Relaxed surfaces of NdMnSbO (P4/nmm)

Miller indices refer to the conventional cell with roughly a = 4.3 Å, c = 9.7 Å. A slab's termination, or an adsorbate's site, needn't be the most stable one. Unless it was free, the lattice is the bulk crystal's, which may come from another functional.

A (101) slab (6 Mn, 6 Nd, 6 O and 6 Sb atoms), relaxed in r2SCAN:
24
Lattice="4.1852 0 0 0 10.4346 0 0 0 25.9942" pbc="T T F"
Nd 1.046 2.885 8.115
Mn 1.046 9.158 8.339
O 3.139 3.735 8.378
Sb 3.139 0.307 8.657
Sb 1.046 6.665 9.281
Mn 3.139 8.279 9.999
O 1.046 3.125 10.288
Nd 3.139 4.203 10.662
Nd 1.046 1.2 11.641
Mn 1.046 7.446 11.92
O 3.139 2.261 12.049
Sb 3.139 9.042 12.654
Sb 1.046 5.113 13.338
O 1.046 1.46 13.945
Mn 3.139 6.709 14.073
Nd 3.139 2.521 14.353
Nd 1.046 9.952 15.33
O 3.139 0.596 15.705
Mn 1.046 5.874 15.994
Sb 3.139 7.488 16.712
Sb 1.046 3.412 17.338
O 1.046 10.419 17.614
Mn 3.139 4.996 17.654
Nd 3.139 0.834 17.878

A (001) slab (4 Mn, 4 Nd, 4 O and 4 Sb atoms), relaxed in r2SCAN with the first 7 atoms held:
16
Lattice="4.1852 0 0 0 4.1852 0 0 0 32.7051" pbc="T T F"
Nd 3.139 3.139 13.169
O 3.139 1.046 14.278
O 1.046 3.139 14.278
Nd 1.046 1.046 15.387
Sb 3.139 3.139 17.319
Mn 3.139 1.046 19.057
Mn 1.046 3.139 19.057
Sb 3.139 3.139 7.698
Mn 3.139 1.046 9.485
Mn 1.046 3.139 9.485
Sb 1.046 1.046 11.268
Sb 1.046 1.046 20.811
Nd 3.139 3.139 22.519
O 3.139 1.046 23.771
O 1.046 3.139 23.771
Nd 1.046 1.046 24.707
